Relaxed structures from a DFT study of CHCCHC adsorbed on Co(0001)

They can include metastable forms and reference structures, such as a clean host or a free molecule. Learned potentials proposed many of the starting structures, and made any amorphous part.

A slab (C4Co64H2, net moment 101.8 μB), relaxed in rev-vdW-DF2 with the first 32 atoms held:
70
Lattice="9.913 0 0 -4.9565 8.5849 0 0 0 22.5" pbc="T T F"
Co 0 1.431 6
Co 2.478 1.431 6
Co 4.957 1.431 6
Co 7.435 1.431 6
Co -1.239 3.577 6
Co 1.239 3.577 6
Co 3.717 3.577 6
Co 6.196 3.577 6
Co -2.478 5.723 6
Co 0 5.723 6
Co 2.478 5.723 6
Co 4.957 5.723 6
Co -3.717 7.87 6
Co -1.239 7.87 6
Co 1.239 7.87 6
Co 3.717 7.87 6
Co 1.239 0.715 8.001
Co 3.717 0.715 8.001
Co 6.196 0.715 8.001
Co 8.674 0.715 8.001
Co 0 2.862 8.001
Co 2.478 2.862 8.001
Co 4.957 2.862 8.001
Co 7.435 2.862 8.001
Co -1.239 5.008 8.001
Co 1.239 5.008 8.001
Co 3.717 5.008 8.001
Co 6.196 5.008 8.001
Co -2.478 7.154 8.001
Co 0 7.154 8.001
Co 2.478 7.154 8.001
Co 4.957 7.154 8.001
Co 0.004 1.431 10.032
Co 2.487 1.437 10.037
Co 4.946 1.417 10.027
Co 7.435 1.428 10.029
Co -1.234 3.572 10.03
Co 1.256 3.572 10.045
Co 3.721 3.576 10.037
Co 6.191 3.569 10.034
Co -2.469 5.732 10.042
Co 0.004 5.718 10.033
Co 2.481 5.724 10.015
Co 4.968 5.732 10.038
Co -1.248 7.86 10.05
Co 1.235 7.869 10.033
Co 3.718 7.867 10.027
Co -3.717 7.866 10.063
Co 3.712 0.685 11.979
Co 6.195 0.717 11.972
Co 8.68 0.72 11.967
Co 1.248 0.75 11.976
Co 4.991 2.81 12.019
Co 7.448 2.848 11.966
Co 0.018 2.865 11.972
Co 6.285 4.944 12.003
Co -1.206 4.991 11.974
Co 1.231 5.019 11.961
Co 3.708 5.079 11.989
Co -0.01 7.152 11.972
Co 2.456 7.177 11.951
Co 4.953 7.235 12.05
Co 2.466 2.849 12.08
Co -2.51 7.143 12.061
C 3.744 3.581 13.207
C 5.064 5.524 13.404
C 6.144 6.389 13.476
C 4.011 4.743 13.992
H -3.264 6.639 14.419
H 3.381 5.098 14.815

A slab (C4Co64H2, net moment 101.7 μB), relaxed in rev-vdW-DF2 with the first 32 atoms held:
70
Lattice="9.913 0 0 -4.9565 8.5849 0 0 0 22.5" pbc="T T F"
Co 0 1.431 6
Co 2.478 1.431 6
Co 4.957 1.431 6
Co 7.435 1.431 6
Co -1.239 3.577 6
Co 1.239 3.577 6
Co 3.717 3.577 6
Co 6.196 3.577 6
Co -2.478 5.723 6
Co 0 5.723 6
Co 2.478 5.723 6
Co 4.957 5.723 6
Co -3.717 7.87 6
Co -1.239 7.87 6
Co 1.239 7.87 6
Co 3.717 7.87 6
Co 1.239 0.715 8.001
Co 3.717 0.715 8.001
Co 6.196 0.715 8.001
Co 8.674 0.715 8.001
Co 0 2.862 8.001
Co 2.478 2.862 8.001
Co 4.957 2.862 8.001
Co 7.435 2.862 8.001
Co -1.239 5.008 8.001
Co 1.239 5.008 8.001
Co 3.717 5.008 8.001
Co 6.196 5.008 8.001
Co -2.478 7.154 8.001
Co 0 7.154 8.001
Co 2.478 7.154 8.001
Co 4.957 7.154 8.001
Co 0.003 1.433 10.048
Co 2.486 1.418 10.045
Co 4.965 1.435 10.046
Co 7.449 1.431 10.046
Co -1.24 3.572 10.044
Co 1.229 3.571 10.024
Co 3.725 3.568 10.043
Co 6.192 3.573 10.031
Co -2.48 5.715 10.036
Co -0.001 5.723 10.033
Co 2.481 5.723 10.022
Co 4.957 5.719 10.033
Co -3.709 7.854 10.006
Co -1.242 7.859 10.008
Co 1.244 7.869 10.027
Co 3.727 7.88 10.047
Co 1.232 0.629 12.01
Co 3.769 0.703 12.034
Co 6.223 0.705 11.971
Co 8.684 0.732 12.046
Co -0.051 2.923 12.049
Co 2.437 2.923 12.008
Co 7.407 2.873 11.977
Co -1.246 5.019 11.974
Co 1.228 5.047 11.953
Co 3.715 5.026 11.969
Co 6.186 5 11.974
Co 4.958 7.133 11.961
Co -2.464 7.167 11.954
Co 0.001 7.168 11.967
Co 2.489 7.164 11.963
Co 4.967 2.845 12.097
C 3.706 2.127 13.263
C 1.359 1.953 13.423
C 0.063 1.469 13.466
C 2.552 2.485 14.016
H -0.434 1.153 14.395
H 2.548 3.217 14.832
